Relaxed structures: P-3m1 Sb2Te(0001) on Fm-3m ZrN(100)

10 cells of Sb2Te(0001) on 15 of ZrN(100), with [1-100] along [01-3]; the film is strained by +0.7% and −3.1% in the plane and +2.1% along its normal. The learned potential PET-MAD placed the film on the substrate, for up to three pairs of terminations. DFT then relaxed up to 6 Å on each side of the interface, with the rest of the substrate held and the rest of the film rigid, and the same atoms of each slab alone.

The interface (90 N, 60 Sb, 30 Te and 90 Zr atoms), relaxed in r2SCAN+rVV10:
270
Lattice="3.2387 6.4773 0 -19.432 9.716 0 0 0 43.2" pbc="T T F"
N -6.473 3.24 6.612
N -3.234 3.24 6.612
N 0.004 3.24 6.612
N -12.95 6.478 6.612
N -9.712 6.478 6.612
N -6.473 6.478 6.612
N -3.234 6.478 6.612
N 0.004 6.478 6.612
N -19.428 9.717 6.612
N -16.189 9.717 6.612
N -12.95 9.717 6.612
N -9.712 9.717 6.612
N -6.473 9.717 6.612
N -16.189 12.956 6.612
N -12.95 12.956 6.612
Zr -1.618 1.62 6.816
Zr -8.095 4.858 6.816
Zr -4.856 4.858 6.816
Zr -1.618 4.858 6.816
Zr 1.621 4.858 6.816
Zr -14.572 8.097 6.816
Zr -11.334 8.097 6.816
Zr -8.095 8.097 6.816
Zr -4.856 8.097 6.816
Zr -1.618 8.097 6.816
Zr -17.811 11.336 6.816
Zr -14.572 11.336 6.816
Zr -11.334 11.336 6.816
Zr -8.095 11.336 6.816
Zr -14.572 14.574 6.816
N -1.617 1.619 8.967
Zr -3.239 3.237 9
Zr 0 3.237 9
N -8.095 4.857 8.967
N -4.856 4.857 8.967
N -1.617 4.857 8.967
N 1.621 4.857 8.967
Zr -9.716 6.476 9
Zr -6.478 6.476 9
Zr -3.239 6.476 9
Zr 0 6.476 9
Zr 3.238 6.476 9
N -14.572 8.096 8.967
N -11.333 8.096 8.967
N -8.095 8.096 8.967
N -4.856 8.096 8.967
N -1.617 8.096 8.967
Zr -16.194 9.715 9
Zr -12.955 9.715 9
Zr -9.716 9.715 9
Zr -6.478 9.715 9
Zr -3.239 9.715 9
N -17.811 11.335 8.967
N -14.572 11.335 8.967
N -11.333 11.335 8.967
N -8.095 11.335 8.967
Zr -16.194 12.954 9
Zr -12.955 12.954 9
Zr -9.716 12.954 9
N -14.572 14.573 8.967
N 0 0 11.277
Zr -1.619 1.619 11.277
N -6.477 3.239 11.277
N -3.239 3.239 11.277
N 0 3.239 11.277
Zr -8.097 4.858 11.277
Zr -4.858 4.858 11.277
Zr -1.619 4.858 11.277
Zr 1.619 4.858 11.277
N -12.955 6.477 11.277
N -9.716 6.477 11.277
N -6.477 6.477 11.277
N -3.239 6.477 11.277
N 0 6.477 11.277
Zr -14.574 8.097 11.277
Zr -11.335 8.097 11.277
Zr -8.097 8.097 11.277
Zr -4.858 8.097 11.277
Zr -1.619 8.097 11.277
N -16.193 9.716 11.277
N -12.955 9.716 11.277
N -9.716 9.716 11.277
N -6.477 9.716 11.277
Zr -17.813 11.335 11.277
Zr -14.574 11.335 11.277
Zr -11.335 11.335 11.277
Zr -8.097 11.335 11.277
N -16.193 12.955 11.277
N -12.955 12.955 11.277
Zr -14.574 14.574 11.277
Zr 0 0 13.567
N -1.619 1.619 13.567
Zr -6.477 3.239 13.567
Zr -3.239 3.239 13.567
Zr 0 3.239 13.567
N -8.097 4.858 13.567
N -4.858 4.858 13.567
N -1.619 4.858 13.567
N 1.619 4.858 13.567
Zr -12.955 6.477 13.567
Zr -9.716 6.477 13.567
Zr -6.477 6.477 13.567
Zr -3.239 6.477 13.567
Zr 0 6.477 13.567
N -14.574 8.097 13.567
N -11.335 8.097 13.567
N -8.097 8.097 13.567
N -4.858 8.097 13.567
N -1.619 8.097 13.567
Zr -16.193 9.716 13.567
Zr -12.955 9.716 13.567
Zr -9.716 9.716 13.567
Zr -6.477 9.716 13.567
N -17.813 11.335 13.567
N -14.574 11.335 13.567
N -11.335 11.335 13.567
N -8.097 11.335 13.567
Zr -16.193 12.955 13.567
Zr -12.955 12.955 13.567
N -14.574 14.574 13.567
Zr -8.099 4.84 15.839
Zr -4.872 4.854 15.845
Zr 1.617 4.867 15.845
Zr -14.576 8.114 15.833
Zr -11.338 8.094 15.824
Zr -8.095 8.095 15.835
Zr -4.872 8.086 15.846
Zr -17.81 11.34 15.846
Zr -14.564 11.343 15.839
Zr -11.343 11.336 15.829
Zr -8.106 11.325 15.824
Zr -14.56 14.582 15.843
Zr -1.618 1.62 15.85
N -3.243 3.237 15.936
N 0.003 3.241 15.911
Zr -1.615 4.855 15.851
N -9.72 6.471 15.922
N -6.487 6.468 15.917
N -3.244 6.471 15.939
N -0.001 6.479 15.913
Zr -1.624 8.095 15.852
N -19.427 9.721 15.932
N -16.188 9.727 15.92
N -12.952 9.719 15.927
N -9.724 9.71 15.927
N -6.485 9.71 15.93
N -3.245 9.705 15.918
N -16.188 12.963 15.937
N -12.949 12.963 15.911
N -9.721 12.954 15.921
N -11.331 8.051 18.035
N -8.139 11.353 18.029
N -1.61 1.621 18.121
Zr -3.244 3.244 18.144
Zr 0.007 3.238 18.139
N -8.12 4.836 18.104
N -4.905 4.848 18.095
N -1.6 4.859 18.108
N 1.62 4.862 18.113
Zr -9.722 6.46 18.094
Zr -6.506 6.468 18.132
Zr -3.248 6.464 18.139
Zr -0.001 6.484 18.14
N -14.556 8.12 18.091
N -8.13 8.103 18.093
N -4.895 8.069 18.108
N -1.631 8.098 18.12
Zr -19.417 9.713 18.14
Zr -16.174 9.739 18.141
Zr -12.945 9.717 18.139
Zr -9.73 9.706 18.122
Zr -6.501 9.714 18.149
Zr -3.263 9.698 18.14
N -17.797 11.341 18.116
N -11.326 11.329 18.08
N -14.532 11.367 18.09
Zr -16.18 12.971 18.121
Zr -12.938 12.965 18.126
Zr -9.726 12.957 18.092
N -14.527 14.582 18.093
Te -11.52 8.886 20.914
Te -7.629 10.845 20.94
Te -3.523 4.781 20.988
Te -11.835 12.954 21.04
Te -7.44 6.725 21.095
Te -0.089 7.03 21.143
Te -3.848 9.04 21.117
Te -15.449 10.59 21.063
Te -15.744 14.872 21.065
Te 0.188 2.864 21.165
Sb -8.573 4.563 22.782
Sb -1.232 4.859 22.792
Sb -16.434 8.467 22.798
Sb -8.863 8.863 22.816
Sb -12.767 10.742 22.754
Sb -0.905 0.597 22.893
Sb -4.76 2.656 22.917
Sb -12.44 6.593 22.931
Sb -5.063 6.811 22.927
Sb -16.776 12.637 22.954
Te -10.351 10.812 24.635
Te -10.047 6.584 24.732
Te -13.939 8.495 24.691
Te -6.483 8.83 24.721
Te -2.263 2.676 24.831
Te -6.12 4.649 24.767
Te 1.28 4.939 24.79
Te -2.583 6.933 24.786
Te -17.828 10.455 24.78
Te -14.298 12.71 24.825
Sb 0.173 2.72 26.801
Sb -3.714 4.663 26.801
Sb -7.6 6.607 26.801
Sb -0.151 6.93 26.801
Sb -11.487 8.55 26.801
Sb -4.038 8.874 26.801
Sb -15.373 10.493 26.801
Sb -7.924 10.817 26.801
Sb -11.81 12.76 26.801
Sb -15.697 14.703 26.801
Te -0.917 0.548 28.517
Te -4.803 2.491 28.517
Te -8.689 4.434 28.517
Te -1.24 4.758 28.517
Te -12.576 6.378 28.517
Te -5.127 6.702 28.517
Te -16.462 8.321 28.517
Te -9.013 8.645 28.517
Te -12.9 10.588 28.517
Te -16.786 12.531 28.517
Sb -2.299 2.642 31.157
Sb -6.186 4.586 31.157
Sb 1.263 4.909 31.157
Sb -10.072 6.529 31.157
Sb -2.623 6.853 31.157
Sb -13.959 8.472 31.157
Sb -6.51 8.796 31.157
Sb -17.845 10.415 31.157
Sb -10.396 10.739 31.157
Sb -14.282 12.682 31.157
Sb 0.169 2.724 32.692
Sb -3.717 4.667 32.692
Sb -7.604 6.61 32.692
Sb -0.155 6.934 32.692
Sb -11.49 8.553 32.692
Sb -4.041 8.877 32.692
Sb -15.377 10.497 32.692
Sb -7.927 10.82 32.692
Sb -11.814 12.764 32.692
Sb -15.7 14.707 32.692
Sb -0.924 0.525 35.033
Sb -4.811 2.468 35.033
Sb -8.697 4.412 35.033
Sb -1.248 4.735 35.033
Sb -12.583 6.355 35.033
Sb -5.134 6.679 35.033
Sb -16.47 8.298 35.033
Sb -9.021 8.622 35.033
Sb -12.907 10.565 35.033
Sb -16.794 12.508 35.033
Sb -2.343 2.547 36.572
Sb -6.23 4.49 36.572
Sb 1.219 4.814 36.572
Sb -10.116 6.434 36.572
Sb -2.667 6.757 36.572
Sb -14.003 8.377 36.572
Sb -6.554 8.701 36.572
Sb -17.889 10.32 36.572
Sb -10.44 10.644 36.572
Sb -14.326 12.587 36.572

The strained slab of P-3m1 Sb2Te(0001) alone (60 Sb and 30 Te atoms), relaxed in r2SCAN+rVV10:
90
Lattice="3.2387 6.4773 0 -19.432 9.716 0 0 0 28.8" pbc="T T F"
Te 0.229 2.867 6.675
Te -3.657 4.81 6.675
Te -7.544 6.753 6.675
Te -0.095 7.077 6.675
Te -11.43 8.696 6.675
Te -3.981 9.02 6.675
Te -15.316 10.639 6.675
Te -7.867 10.963 6.675
Te -11.754 12.906 6.675
Te -15.64 14.85 6.675
Sb -0.863 0.679 8.367
Sb -4.75 2.622 8.367
Sb -8.636 4.565 8.367
Sb -1.187 4.889 8.367
Sb -12.523 6.509 8.367
Sb -5.074 6.832 8.367
Sb -16.409 8.452 8.367
Sb -8.96 8.776 8.367
Sb -12.847 10.719 8.367
Sb -16.733 12.662 8.367
Te -2.29 2.686 10.354
Te -6.176 4.629 10.354
Te 1.273 4.953 10.354
Te -10.063 6.572 10.354
Te -2.614 6.896 10.354
Te -13.949 8.516 10.354
Te -6.5 8.839 10.354
Te -17.835 10.459 10.354
Te -10.387 10.783 10.354
Te -14.273 12.726 10.354
Sb 0.168 2.739 12.331
Sb -3.718 4.682 12.331
Sb -7.604 6.626 12.331
Sb -0.156 6.949 12.331
Sb -11.491 8.569 12.331
Sb -4.042 8.893 12.331
Sb -15.377 10.512 12.331
Sb -7.928 10.836 12.331
Sb -11.815 12.779 12.331
Sb -15.701 14.722 12.331
Te -0.921 0.567 14.048
Te -4.807 2.51 14.048
Te -8.694 4.454 14.048
Te -1.245 4.777 14.048
Te -12.58 6.397 14.048
Te -5.131 6.721 14.048
Te -16.466 8.34 14.048
Te -9.018 8.664 14.048
Te -12.904 10.607 14.048
Te -16.79 12.55 14.048
Sb -2.304 2.661 16.688
Sb -6.19 4.605 16.688
Sb 1.259 4.928 16.688
Sb -10.076 6.548 16.688
Sb -2.627 6.872 16.688
Sb -13.963 8.491 16.688
Sb -6.514 8.815 16.688
Sb -17.849 10.434 16.688
Sb -10.4 10.758 16.688
Sb -14.287 12.701 16.688
Sb 0.165 2.743 18.223
Sb -3.722 4.686 18.223
Sb -7.608 6.629 18.223
Sb -0.159 6.953 18.223
Sb -11.494 8.572 18.223
Sb -4.045 8.896 18.223
Sb -15.381 10.516 18.223
Sb -7.932 10.839 18.223
Sb -11.818 12.783 18.223
Sb -15.705 14.726 18.223
Sb -0.928 0.544 20.564
Sb -4.815 2.487 20.564
Sb -8.701 4.431 20.564
Sb -1.252 4.755 20.564
Sb -12.588 6.374 20.564
Sb -5.139 6.698 20.564
Sb -16.474 8.317 20.564
Sb -9.025 8.641 20.564
Sb -12.911 10.584 20.564
Sb -16.798 12.527 20.564
Sb -2.348 2.566 22.102
Sb -6.234 4.509 22.102
Sb 1.215 4.833 22.102
Sb -10.12 6.453 22.102
Sb -2.672 6.777 22.102
Sb -14.007 8.396 22.102
Sb -6.558 8.72 22.102
Sb -17.893 10.339 22.102
Sb -10.444 10.663 22.102
Sb -14.331 12.606 22.102

The interface (90 N, 60 Sb, 30 Te and 90 Zr atoms), relaxed in r2SCAN+rVV10:
270
Lattice="3.2387 6.4773 0 -19.432 9.716 0 0 0 43.2" pbc="T T F"
N -6.473 3.24 6.675
N -3.234 3.24 6.675
N 0.004 3.24 6.675
N -12.95 6.478 6.675
N -9.712 6.478 6.675
N -6.473 6.478 6.675
N -3.234 6.478 6.675
N 0.004 6.478 6.675
N -19.428 9.717 6.675
N -16.189 9.717 6.675
N -12.95 9.717 6.675
N -9.712 9.717 6.675
N -6.473 9.717 6.675
N -16.189 12.956 6.675
N -12.95 12.956 6.675
Zr -1.618 1.62 6.879
Zr -8.095 4.858 6.879
Zr -4.856 4.858 6.879
Zr -1.618 4.858 6.879
Zr 1.621 4.858 6.879
Zr -14.572 8.097 6.879
Zr -11.334 8.097 6.879
Zr -8.095 8.097 6.879
Zr -4.856 8.097 6.879
Zr -1.618 8.097 6.879
Zr -17.811 11.336 6.879
Zr -14.572 11.336 6.879
Zr -11.334 11.336 6.879
Zr -8.095 11.336 6.879
Zr -14.572 14.574 6.879
N -1.617 1.619 9.03
N -8.095 4.857 9.03
N -4.856 4.857 9.03
N -1.617 4.857 9.03
N 1.621 4.857 9.03
N -14.572 8.096 9.03
N -11.333 8.096 9.03
N -8.095 8.096 9.03
N -4.856 8.096 9.03
N -1.617 8.096 9.03
N -17.811 11.335 9.03
N -14.572 11.335 9.03
N -11.333 11.335 9.03
N -8.095 11.335 9.03
N -14.572 14.573 9.03
Zr -3.239 3.237 9.063
Zr 0 3.237 9.063
Zr -9.716 6.476 9.063
Zr -6.478 6.476 9.063
Zr -3.239 6.476 9.063
Zr 0 6.476 9.063
Zr 3.238 6.476 9.063
Zr -16.194 9.715 9.063
Zr -12.955 9.715 9.063
Zr -9.716 9.715 9.063
Zr -6.478 9.715 9.063
Zr -3.239 9.715 9.063
Zr -16.194 12.954 9.063
Zr -12.955 12.954 9.063
Zr -9.716 12.954 9.063
N 0 0 11.34
Zr -1.619 1.619 11.34
N -6.477 3.239 11.34
N -3.239 3.239 11.34
N 0 3.239 11.34
Zr -8.097 4.858 11.34
Zr -4.858 4.858 11.34
Zr -1.619 4.858 11.34
Zr 1.619 4.858 11.34
N -12.955 6.477 11.34
N -9.716 6.477 11.34
N -6.477 6.477 11.34
N -3.239 6.477 11.34
N 0 6.477 11.34
Zr -14.574 8.097 11.34
Zr -11.335 8.097 11.34
Zr -8.097 8.097 11.34
Zr -4.858 8.097 11.34
Zr -1.619 8.097 11.34
N -16.193 9.716 11.34
N -12.955 9.716 11.34
N -9.716 9.716 11.34
N -6.477 9.716 11.34
Zr -17.813 11.335 11.34
Zr -14.574 11.335 11.34
Zr -11.335 11.335 11.34
Zr -8.097 11.335 11.34
N -16.193 12.955 11.34
N -12.955 12.955 11.34
Zr -14.574 14.574 11.34
Zr 0 0 13.63
N -1.619 1.619 13.63
Zr -6.477 3.239 13.63
Zr -3.239 3.239 13.63
Zr 0 3.239 13.63
N -8.097 4.858 13.63
N -4.858 4.858 13.63
N -1.619 4.858 13.63
N 1.619 4.858 13.63
Zr -12.955 6.477 13.63
Zr -9.716 6.477 13.63
Zr -6.477 6.477 13.63
Zr -3.239 6.477 13.63
Zr 0 6.477 13.63
N -14.574 8.097 13.63
N -11.335 8.097 13.63
N -8.097 8.097 13.63
N -4.858 8.097 13.63
N -1.619 8.097 13.63
Zr -16.193 9.716 13.63
Zr -12.955 9.716 13.63
Zr -9.716 9.716 13.63
Zr -6.477 9.716 13.63
N -17.813 11.335 13.63
N -14.574 11.335 13.63
N -11.335 11.335 13.63
N -8.097 11.335 13.63
Zr -16.193 12.955 13.63
Zr -12.955 12.955 13.63
N -14.574 14.574 13.63
Zr -1.613 1.622 15.909
Zr -8.109 4.854 15.913
Zr -4.847 4.855 15.918
Zr -1.622 4.87 15.909
Zr 1.644 4.867 15.904
Zr -14.582 8.081 15.902
Zr -11.338 8.095 15.905
Zr -8.109 8.086 15.909
Zr -4.856 8.096 15.919
Zr -1.614 8.101 15.914
Zr -17.801 11.346 15.898
Zr -14.561 11.348 15.897
Zr -11.352 11.326 15.902
Zr -8.104 11.315 15.912
N -16.185 12.957 15.949
Zr -14.569 14.569 15.899
N -6.478 3.239 15.994
N -3.23 3.241 15.97
N 0.007 3.25 15.986
N -9.725 6.468 15.98
N -6.479 6.473 15.999
N -3.235 6.482 15.973
N 0.01 6.48 15.991
N -19.416 9.726 15.98
N -16.186 9.718 15.984
N -12.966 9.704 15.979
N -9.726 9.71 15.966
N -6.481 9.705 15.979
N -9.717 12.945 15.995
N -12.954 12.952 15.977
N 1.669 4.867 18.148
N -14.599 8.067 18.096
N -11.366 11.321 18.115
N -17.777 11.363 18.147
N -1.59 1.626 18.187
Zr -6.475 3.249 18.202
Zr -3.223 3.233 18.202
Zr 0.017 3.255 18.16
N -8.127 4.85 18.179
N -4.829 4.86 18.182
N -1.606 4.865 18.194
Zr -9.748 6.468 18.199
Zr -6.479 6.465 18.191
Zr -3.23 6.49 18.202
Zr 0.029 6.468 18.19
N -11.357 8.087 18.167
N -8.121 8.072 18.181
N -4.857 8.098 18.193
N -1.599 8.099 18.19
Zr -19.401 9.746 18.198
Zr -16.183 9.715 18.154
Zr -12.97 9.701 18.211
Zr -9.733 9.704 18.209
Zr -6.491 9.695 18.202
N -14.565 11.326 18.154
N -8.108 11.317 18.182
Zr -9.736 12.941 18.181
Zr -16.19 12.966 18.189
N -14.551 14.594 18.164
Zr -12.955 12.946 18.259
Sb -14.086 8.925 20.996
Sb -6.561 4.723 21.143
Sb -10.39 10.579 21.052
Sb -15.333 12.948 21.081
Sb 0.63 5.14 21.205
Sb -18.512 10.482 21.215
Sb -2.912 2.821 21.284
Sb -10.493 6.654 21.282
Sb -3.175 6.991 21.281
Sb -6.861 8.972 21.265
Sb -12.252 12.879 21.326
Sb -15.923 10.628 22.603
Sb -0.428 2.865 22.735
Sb -8.026 6.732 22.738
Sb -4.251 4.822 22.82
Sb -0.751 7.081 22.803
Sb -11.824 8.745 22.781
Sb -4.482 9.047 22.82
Sb -8.235 10.922 22.841
Sb -16.416 14.891 22.811
Sb -9.479 8.753 25.039
Sb -13.393 10.717 25.037
Sb -17.271 12.625 25.037
Sb -9.818 12.972 25.023
Sb -13.734 14.907 25.029
Sb -1.718 4.878 25.059
Sb -5.602 6.854 25.052
Sb 1.814 7.165 25.056
Sb -2.05 9.09 25.074
Sb -5.903 11.036 25.065
Sb -2.828 2.684 26.592
Sb -6.714 4.627 26.592
Sb 0.735 4.951 26.592
Sb -10.601 6.571 26.592
Sb -3.152 6.894 26.592
Sb -14.487 8.514 26.592
Sb -7.038 8.838 26.592
Sb -18.374 10.457 26.592
Sb -10.925 10.781 26.592
Sb -14.811 12.724 26.592
Te -0.324 2.836 29.23
Te -4.21 4.779 29.23
Te -8.097 6.722 29.23
Te -0.648 7.046 29.23
Te -11.983 8.665 29.23
Te -4.534 8.989 29.23
Te -15.869 10.609 29.23
Te -8.421 10.933 29.23
Te -12.307 12.876 29.23
Te -16.193 14.819 29.23
Sb -1.735 4.872 30.947
Sb -5.621 6.815 30.947
Sb 1.828 7.139 30.947
Sb -9.507 8.758 30.947
Sb -2.059 9.082 30.947
Sb -13.394 10.702 30.947
Sb -5.945 11.025 30.947
Sb -17.28 12.645 30.947
Sb -9.831 12.969 30.947
Sb -13.718 14.912 30.947
Te -2.839 2.669 32.891
Te -6.725 4.612 32.891
Te 0.724 4.936 32.891
Te -10.611 6.555 32.891
Te -3.162 6.879 32.891
Te -14.498 8.499 32.891
Te -7.049 8.822 32.891
Te -18.384 10.442 32.891
Te -10.935 10.765 32.891
Te -14.822 12.709 32.891
Sb -0.363 2.744 34.881
Sb -4.25 4.687 34.881
Sb -8.136 6.63 34.881
Sb -0.687 6.954 34.881
Sb -12.023 8.573 34.881
Sb -4.574 8.897 34.881
Sb -15.909 10.516 34.881
Sb -8.46 10.84 34.881
Sb -12.346 12.783 34.881
Sb -16.233 14.727 34.881
Te -1.787 4.766 36.58
Te -5.673 6.709 36.58
Te 1.776 7.033 36.58
Te -9.56 8.652 36.58
Te -2.111 8.976 36.58
Te -13.446 10.595 36.58
Te -5.997 10.919 36.58
Te -17.333 12.539 36.58
Te -9.884 12.863 36.58
Te -13.77 14.806 36.58

The strained slab of P-3m1 Sb2Te(0001) alone (60 Sb and 30 Te atoms), relaxed in r2SCAN+rVV10:
90
Lattice="3.2387 6.4773 0 -19.432 9.716 0 0 0 28.8" pbc="T T F"
Sb -2.766 2.757 6.702
Sb -6.652 4.7 6.701
Sb 0.796 5.026 6.702
Sb -10.539 6.644 6.702
Sb -3.089 6.966 6.701
Sb -14.427 8.585 6.701
Sb -6.976 8.909 6.702
Sb -18.313 10.53 6.702
Sb -10.862 10.853 6.701
Sb -14.748 12.797 6.699
Sb -0.297 2.84 8.238
Sb -4.183 4.783 8.238
Sb -8.069 6.724 8.238
Sb -0.62 7.05 8.237
Sb -11.956 8.667 8.238
Sb -4.505 8.992 8.237
Sb -15.841 10.613 8.237
Sb -8.392 10.935 8.237
Sb -12.279 12.879 8.237
Sb -16.166 14.821 8.237
Sb -1.719 4.852 10.578
Sb -5.605 6.794 10.577
Sb 1.844 7.119 10.577
Sb -9.491 8.738 10.576
Sb -2.042 9.061 10.578
Sb -13.378 10.681 10.577
Sb -5.929 11.005 10.578
Sb -17.264 12.624 10.577
Sb -9.815 12.947 10.578
Sb -13.701 14.891 10.577
Sb -2.813 2.664 12.113
Sb -6.699 4.607 12.113
Sb 0.749 4.931 12.113
Sb -10.586 6.55 12.113
Sb -3.137 6.874 12.113
Sb -14.472 8.494 12.113
Sb -7.023 8.817 12.113
Sb -18.359 10.437 12.113
Sb -10.91 10.761 12.113
Sb -14.796 12.704 12.113
Te -0.309 2.816 14.751
Te -4.195 4.759 14.751
Te -8.082 6.702 14.751
Te -0.633 7.026 14.751
Te -11.968 8.645 14.751
Te -4.519 8.969 14.751
Te -15.855 10.588 14.751
Te -8.406 10.912 14.751
Te -12.292 12.856 14.751
Te -16.178 14.799 14.751
Sb -1.72 4.852 16.468
Sb -5.606 6.795 16.468
Sb 1.843 7.119 16.468
Sb -9.493 8.738 16.468
Sb -2.044 9.062 16.468
Sb -13.379 10.681 16.468
Sb -5.93 11.005 16.468
Sb -17.265 12.625 16.468
Sb -9.816 12.948 16.468
Sb -13.703 14.892 16.468
Te -2.824 2.649 18.412
Te -6.71 4.592 18.412
Te 0.739 4.916 18.412
Te -10.597 6.535 18.412
Te -3.148 6.859 18.412
Te -14.483 8.478 18.412
Te -7.034 8.802 18.412
Te -18.369 10.421 18.412
Te -10.92 10.745 18.412
Te -14.807 12.688 18.412
Sb -0.348 2.723 20.401
Sb -4.235 4.667 20.401
Sb -8.121 6.61 20.401
Sb -0.672 6.934 20.401
Sb -12.008 8.553 20.401
Sb -4.559 8.877 20.401
Sb -15.894 10.496 20.401
Sb -8.445 10.82 20.401
Sb -12.332 12.763 20.401
Sb -16.218 14.706 20.401
Te -1.772 4.746 22.101
Te -5.658 6.689 22.101
Te 1.79 7.013 22.101
Te -9.545 8.632 22.101
Te -2.096 8.956 22.101
Te -13.431 10.575 22.101
Te -5.982 10.899 22.101
Te -17.318 12.518 22.101
Te -9.869 12.842 22.101
Te -13.755 14.786 22.101
